Relaxed point defects in Li11Ti24N36 (Pmmm)

Each is one defect in a periodic cell, named by the atoms that it adds and removes. Nearby atoms may have rearranged, and its site needn't be the most stable one. Unless it was free, the lattice is the bulk crystal's, which may come from another functional.

One interstitial H atom (HLi22N72Ti48), relaxed in r2SCAN with the lattice free:
143
Lattice="0 -8.2174 0 -8.9357 0 0 0 20.5434 -18.2219" pbc="T T T"
Ti -7.474 14.394 -16.779
Ti -1.46 14.394 -16.779
Ti -4.467 14.383 -16.742
Ti -7.416 18.523 -16.714
Ti -4.467 18.492 -16.746
Ti -1.518 18.523 -16.714
N -7.427 12.309 -16.507
N -4.467 12.336 -16.531
N -1.507 12.309 -16.507
N -7.426 16.434 -16.49
N -4.467 16.434 -16.533
N -1.508 16.434 -16.49
N -5.949 10.272 -15.364
N -2.985 10.272 -15.364
N 0.001 10.282 -15.361
N -5.95 14.379 -15.362
N -2.984 14.379 -15.362
N 0.001 14.38 -15.384
Ti 0.001 12.323 -15.18
Ti -5.961 16.423 -15.156
Ti -2.973 16.423 -15.156
Ti 0.001 16.441 -15.18
Ti -5.952 12.354 -15.148
Ti -2.982 12.354 -15.148
N -7.444 8.218 -13.66
N -4.467 8.217 -13.651
N -1.491 8.218 -13.66
Li -7.445 10.276 -13.67
Li -4.467 10.272 -13.68
Li -1.489 10.276 -13.67
N -7.444 12.333 -13.663
N -4.467 12.326 -13.661
N -1.49 12.333 -13.663
Li -7.447 14.383 -13.676
Li -4.467 14.384 -13.66
Li -1.487 14.383 -13.676
Ti -5.955 8.221 -12.195
Ti -2.979 8.221 -12.195
Ti 0.001 8.22 -12.206
Ti -5.959 12.327 -12.188
Ti -2.975 12.327 -12.188
Ti 0.001 12.329 -12.202
N -5.956 6.165 -11.976
N -2.978 6.165 -11.976
N 0.001 6.166 -11.981
N -5.957 10.274 -11.978
N -2.977 10.274 -11.978
N 0.001 10.274 -11.983
N -7.447 4.111 -10.809
N -4.467 4.111 -10.806
N -1.488 4.111 -10.809
N -7.447 8.22 -10.805
N -4.467 8.22 -10.803
N -1.487 8.22 -10.805
Ti -7.446 6.169 -10.602
Ti -4.467 6.166 -10.599
Ti -1.488 6.169 -10.602
Ti -7.447 10.271 -10.6
Ti -4.467 10.272 -10.598
Ti -1.487 10.271 -10.6
Li -5.958 4.111 -9.12
Li -2.976 4.111 -9.12
Li 0.001 4.111 -9.121
N -5.957 6.166 -9.119
N -2.977 6.166 -9.119
N 0.001 6.165 -9.119
Li -5.958 8.22 -9.119
Li -2.976 8.22 -9.119
Li 0.001 8.22 -9.118
N -5.957 10.274 -9.121
N -2.977 10.274 -9.121
N 0.001 10.274 -9.121
Ti -7.446 2.06 -7.638
Ti -4.467 2.058 -7.64
Ti -1.488 2.06 -7.638
Ti -7.447 6.162 -7.64
Ti -4.467 6.163 -7.642
Ti -1.487 6.162 -7.64
N -7.447 4.111 -7.434
N -4.467 4.112 -7.437
N -1.487 4.111 -7.434
N -7.447 8.219 -7.431
N -4.467 8.219 -7.433
N -1.488 8.219 -7.431
N -5.956 2.057 -6.264
N -2.978 2.057 -6.264
N 0.001 2.058 -6.259
N -5.957 6.165 -6.261
N -2.977 6.165 -6.261
N 0.001 6.165 -6.257
Ti -5.959 0.001 -6.051
Ti -2.975 0.001 -6.051
Ti 0.001 0.003 -6.037
Ti -5.955 4.113 -6.045
Ti -2.979 4.113 -6.045
Ti 0.001 4.111 -6.033
Li -7.445 -2.05 -4.57
Li -4.467 -2.054 -4.56
Li -1.489 -2.05 -4.57
N -7.444 0.007 -4.577
N -4.467 0 -4.578
N -1.49 0.007 -4.577
Li -7.447 2.057 -4.563
Li -4.467 2.058 -4.58
Li -1.487 2.057 -4.563
N -7.444 4.109 -4.58
N -4.467 4.108 -4.588
N -1.491 4.109 -4.58
Ti -5.961 -4.121 -3.084
Ti -2.973 -4.121 -3.084
Ti 0.001 -4.102 -3.059
Ti -5.952 0.028 -3.091
Ti -2.982 0.028 -3.091
Ti 0.001 -0.003 -3.06
N -5.949 -2.055 -2.876
N -2.985 -2.055 -2.876
N 0.001 -2.044 -2.879
N -5.95 2.053 -2.877
N -2.984 2.053 -2.877
N 0.001 2.054 -2.855
N -7.426 -4.109 -1.75
N -1.508 -4.109 -1.75
N -4.467 -4.11 -1.706
N -7.427 -0.017 -1.733
N -4.467 0.01 -1.709
N -1.507 -0.017 -1.733
Ti -4.467 -6.16 -1.498
Ti -7.474 -6.149 -1.46
Ti -1.46 -6.149 -1.46
Ti -4.467 -2.051 -1.494
Ti -7.416 -2.021 -1.525
Ti -1.518 -2.021 -1.525
N -5.973 -6.159 -0.009
N -2.962 -6.159 -0.009
N 0.001 -6.145 -0.009
Li -5.994 -4.103 -0.009
Li -2.94 -4.103 -0.009
H 0.001 -3.289 -0.009
N 0.001 -2.258 -0.009
N -5.955 -2.046 -0.009
N -2.979 -2.046 -0.009
Li -6 0.007 -0.009
Li -2.934 0.007 -0.009
